Relaxed structures: F-43m GaP(110) on P4/nmm SrTiN2(001)

3 cells of GaP(110) on 4 of SrTiN2(001), with [001] along [110]; the film is strained by +0.9% and −4.9% in the plane and +0.6% along its normal. The learned potential PET-MAD placed the film on the substrate, for up to three pairs of terminations. DFT then relaxed up to 6 Å on each side of the interface, with the rest of the substrate held and the rest of the film rigid, and the same atoms of each slab alone.

The interface (30 Ga, 48 N, 30 P, 24 Sr and 24 Ti atoms), relaxed in r2SCAN+rVV10:
156
Lattice="3.877 3.877 0 -7.7541 7.7541 0 0 0 56" pbc="T T F"
Sr 0.007 1.942 7.255
Sr -3.87 5.819 7.255
Sr 0.007 5.819 7.255
Sr -3.87 9.696 7.255
N -1.935 3.877 7.412
N 1.942 3.877 7.412
N -5.812 7.754 7.412
N -1.935 7.754 7.412
Ti -1.937 3.88 9.227
Ti 1.94 3.88 9.227
Ti -5.814 7.757 9.227
Ti -1.937 7.757 9.227
N -0.002 0.002 9.887
N 1.935 1.941 9.889
N -3.879 3.879 9.887
N -0.002 3.879 9.887
N -1.942 5.818 9.889
N 1.935 5.818 9.889
N -3.879 7.756 9.887
N -1.942 9.695 9.889
Ti 0 1.94 10.545
Ti -3.877 5.817 10.545
Ti 0 5.817 10.545
Ti -3.877 9.694 10.545
N 0 1.938 12.373
N -3.877 5.816 12.373
N 0 5.816 12.373
N -3.877 9.693 12.373
Sr -1.938 3.877 12.48
Sr 1.938 3.877 12.48
Sr -5.816 7.754 12.48
Sr -1.938 7.754 12.48
Sr 0 1.938 14.97
Sr -3.877 5.816 14.97
Sr 0 5.816 14.97
Sr -3.877 9.693 14.97
N -1.938 3.877 15.076
N 1.938 3.877 15.076
N -5.816 7.754 15.076
N -1.938 7.754 15.076
Ti -1.938 3.877 16.904
Ti 1.938 3.877 16.904
Ti -5.816 7.754 16.904
Ti -1.938 7.754 16.904
N 0 0 17.571
N -1.939 1.939 17.571
N 1.938 1.939 17.571
N -3.877 3.877 17.571
N 0 3.877 17.571
N -5.816 5.816 17.571
N -1.938 5.816 17.571
N -3.877 7.754 17.571
Ti 0 1.938 18.237
Ti -3.877 5.816 18.237
Ti 0 5.816 18.237
Ti -3.877 9.693 18.237
N 0 1.938 20.066
N -3.877 5.816 20.066
N 0 5.816 20.066
N -3.877 9.693 20.066
Sr -1.938 3.877 20.172
Sr 1.938 3.877 20.172
Sr -5.816 7.754 20.172
Sr -1.938 7.754 20.172
Sr 0 1.938 22.662
Sr -3.877 5.816 22.662
Sr 0 5.816 22.662
Sr -3.877 9.693 22.662
N -1.938 3.877 22.768
N 1.938 3.877 22.768
N -5.816 7.754 22.768
N -1.938 7.754 22.768
Ti -1.94 3.877 24.59
Ti 1.942 3.879 24.598
Ti -5.817 7.753 24.596
Ti -1.937 7.758 24.599
N 1.938 1.938 25.23
N -0.001 3.875 25.225
N -1.942 5.816 25.226
N -3.878 7.754 25.23
N 0.001 0.002 25.269
N -1.934 1.942 25.258
N -3.874 3.884 25.262
N -5.813 5.818 25.274
Ti 0.007 1.949 25.921
Ti -3.867 5.826 25.925
Ti -0.007 5.811 25.91
Ti -3.886 9.685 25.925
N 0.023 1.979 27.734
N -3.836 5.843 27.741
N -0.032 5.783 27.706
N -3.908 9.665 27.729
Sr -1.945 3.874 27.873
Sr -5.844 7.73 27.931
Sr 1.96 3.893 27.987
Sr -1.922 7.783 27.997
P -0.205 0.59 30.857
P -2.779 3.186 30.889
P -5.369 5.756 30.856
Ga -0.63 2.734 31.48
Ga -3.222 5.338 31.467
Ga -5.846 7.87 31.554
Ga 2.877 3.649 32.944
Ga -2.316 8.841 32.943
P 0.574 3.939 33.029
Ga 0.279 6.24 32.951
P -2.021 6.539 33.025
P -4.623 9.095 33.056
P -0.104 0.692 34.937
P -2.682 3.281 34.932
P -5.271 5.86 34.935
Ga -0.384 2.992 34.969
Ga -2.971 5.58 34.967
Ga -5.564 8.153 34.992
Ga 2.852 3.648 36.89
P 0.561 3.939 36.89
Ga 0.268 6.232 36.89
P -2.024 6.524 36.89
Ga -2.317 8.817 36.89
P -4.609 9.108 36.89
P -0.086 0.708 38.823
Ga -0.379 3.001 38.824
P -2.67 3.293 38.823
Ga -2.963 5.586 38.824
P -5.255 5.878 38.823
Ga -5.548 8.171 38.824
Ga 2.852 3.648 40.757
P 0.561 3.939 40.757
Ga 0.268 6.232 40.757
P -2.024 6.524 40.757
Ga -2.317 8.817 40.757
P -4.609 9.108 40.757
P -0.086 0.708 42.69
Ga -0.379 3.001 42.69
P -2.67 3.293 42.69
Ga -2.963 5.586 42.69
P -5.255 5.878 42.69
Ga -5.548 8.171 42.69
Ga 2.843 3.632 44.594
P 0.544 3.919 44.639
Ga 0.258 6.217 44.594
P -2.04 6.503 44.639
Ga -2.327 8.802 44.594
P -4.625 9.088 44.639
P -0.082 0.703 46.527
P -2.667 3.288 46.527
P -5.252 5.872 46.527
Ga -0.37 2.999 46.636
Ga -2.955 5.584 46.636
Ga -5.539 8.168 46.636
Ga 2.582 3.369 48.072
Ga -0.002 5.954 48.072
Ga -2.587 8.539 48.072
P 0.447 3.818 48.708
P -2.138 6.402 48.708
P -4.723 8.987 48.708

The strained slab of F-43m GaP(110) alone (30 Ga and 30 P atoms), relaxed in r2SCAN+rVV10:
60
Lattice="3.877 3.877 0 -7.7541 7.7541 0 0 0 32" pbc="T T F"
P -0.211 0.589 7.083
P -2.795 3.174 7.083
P -5.381 5.758 7.083
Ga -0.66 2.724 7.717
Ga -3.246 5.309 7.717
Ga -5.83 7.894 7.717
Ga 2.849 3.647 9.154
Ga 0.264 6.232 9.154
Ga -2.32 8.817 9.154
P 0.553 3.936 9.259
P -2.032 6.521 9.259
P -4.616 9.106 9.259
P -0.112 0.691 11.149
P -2.697 3.276 11.149
P -5.281 5.86 11.149
Ga -0.398 2.99 11.194
Ga -2.982 5.575 11.194
Ga -5.567 8.159 11.194
Ga 2.843 3.651 13.099
P 0.551 3.943 13.099
Ga 0.258 6.236 13.099
P -2.033 6.528 13.099
Ga -2.327 8.821 13.099
P -4.618 9.112 13.099
P -0.095 0.712 15.032
Ga -0.388 3.005 15.032
P -2.68 3.297 15.032
Ga -2.973 5.59 15.032
P -5.264 5.881 15.032
Ga -5.558 8.175 15.032
Ga 2.843 3.651 16.966
P 0.551 3.943 16.966
Ga 0.258 6.236 16.966
P -2.033 6.528 16.966
Ga -2.327 8.821 16.966
P -4.618 9.112 16.966
P -0.095 0.712 18.899
Ga -0.388 3.005 18.899
P -2.68 3.297 18.899
Ga -2.973 5.59 18.899
P -5.264 5.881 18.899
Ga -5.558 8.175 18.899
Ga 2.833 3.636 20.803
P 0.535 3.923 20.848
Ga 0.249 6.221 20.803
P -2.05 6.507 20.848
Ga -2.336 8.805 20.803
P -4.635 9.092 20.848
P -0.092 0.707 22.736
P -2.676 3.291 22.736
P -5.261 5.876 22.736
Ga -0.379 3.003 22.845
Ga -2.964 5.588 22.845
Ga -5.549 8.172 22.845
Ga 2.573 3.373 24.281
Ga -0.012 5.958 24.281
Ga -2.596 8.542 24.281
P 0.437 3.822 24.917
P -2.147 6.406 24.917
P -4.732 8.991 24.917
